Relaxed structures: Ag3TaSSe3

In Ag3TaSSe3, a fraction x of the Ag atoms was replaced by Cu. Every composition used one cell of 8 atoms with 3 of these sites, and the atoms and the lattice relaxed.

Ag3TaSSe3 (R3m), relaxed in r2SCAN (VASP):
{"group": "R3m", "cell": {"a": 8.633, "c": 10.991}, "sites": [["Ag", "9b", 0.001, 0.5005, 0.6668], ["S", "3a", 0, 0, 0.9568], ["Se", "9b", 0.0206, 0.5103, 0.9074], ["Ta", "3a", 0, 0, 0.1677]]}

Ag3TaSSe3 (R3m), relaxed in BEEF-vdW (VASP):
{"group": "R3m", "cell": {"a": 8.792, "c": 11.2}, "sites": [["Ag", "9b", 0.0004, 0.5002, 0.6666], ["S", "3a", 0, 0, 0.9597], ["Se", "9b", 0.0228, 0.5114, 0.9066], ["Ta", "3a", 0, 0, 0.1677]]}

CuAg2TaSSe3 (Cm), relaxed in PBEsol (VASP):
{"group": "Cm", "cell": {"a": 8.598, "b": 8.403, "c": 5.655, "beta": 91.83}, "sites": [["Ag", "4b", 0.4175, 0.2513, 0.8351], ["Cu", "2a", 0.1641, 0, 0.3296], ["S", "2a", 0.4554, 0.5, 0.0738], ["Se", "2a", 0.3982, 0, 0.1034], ["Se", "4b", 0.1631, 0.2353, 0.5719], ["Ta", "2a", 0.1681, 0, 0.8322]]}

CuAg2TaSSe3 (Cm), relaxed in BEEF-vdW (VASP):
{"group": "Cm", "cell": {"a": 8.956, "b": 8.727, "c": 5.804, "beta": 91.61}, "sites": [["Ag", "4b", 0.4168, 0.251, 0.8342], ["Cu", "2a", 0.164, 0, 0.3304], ["S", "2a", 0.4625, 0.5, 0.0701], ["Se", "2a", 0.3916, 0, 0.0977], ["Se", "4b", 0.1635, 0.2292, 0.5769], ["Ta", "2a", 0.1683, 0, 0.8327]]}

Cu2AgTaSSe3 (Cm), relaxed in PBEsol (VASP):
{"group": "Cm", "cell": {"a": 8.001, "b": 7.849, "c": 5.969, "beta": 91.74}, "sites": [["Ag", "2a", 0.3345, 0.5, 0.6695], ["Cu", "4b", 0.0834, 0.246, 0.1639], ["S", "2a", 0.0702, 0, 0.959], ["Se", "2a", 0.0752, 0.5, 0.9322], ["Se", "4b", 0.3375, 0.2393, 0.395], ["Ta", "2a", 0.3315, 0.5, 0.1685]]}

Cu2AgTaSSe3 (Cm), relaxed in BEEF-vdW (VASP):
{"group": "Cm", "cell": {"a": 8.212, "b": 8.082, "c": 6.215, "beta": 91.58}, "sites": [["Ag", "2a", 0.3346, 0.5, 0.6687], ["Cu", "4b", 0.0835, 0.2461, 0.1637], ["S", "2a", 0.0661, 0, 0.9654], ["Se", "2a", 0.0799, 0.5, 0.9389], ["Se", "4b", 0.3368, 0.2446, 0.3891], ["Ta", "2a", 0.3318, 0.5, 0.1685]]}

Cu3TaSSe3 (R3m), relaxed in r2SCAN (VASP):
{"group": "R3m", "cell": {"a": 7.892, "c": 9.909}, "sites": [["Cu", "9b", 0.0056, 0.5028, 0.6656], ["S", "3a", 0, 0, 0.9357], ["Se", "9b", 0.169, 0.338, 0.2485], ["Ta", "3a", 0, 0, 0.1689]]}

Cu3TaSSe3 (R3m), relaxed in BEEF-vdW (VASP):
{"group": "R3m", "cell": {"a": 8.036, "c": 10.073}, "sites": [["Cu", "9b", 0.0058, 0.5029, 0.6654], ["S", "3a", 0, 0, 0.9377], ["Se", "9b", 0.1677, 0.3354, 0.2481], ["Ta", "3a", 0, 0, 0.1689]]}
